Relaxed structures from a DFT study of Sc2C3 (I-43d)

They can include metastable forms and reference structures, such as a clean host or a free molecule. Learned potentials proposed many of the starting structures, and made any amorphous part.

A crystal (Sc2C3), relaxed in rev-vdW-DF2:
{"group": "I-43d", "cell": {"a": 7.655}, "sites": [["C", "24d", 0, 0.25, 0.788], ["Sc", "16c", 0.0499, 0.4501, 0.5499]]}
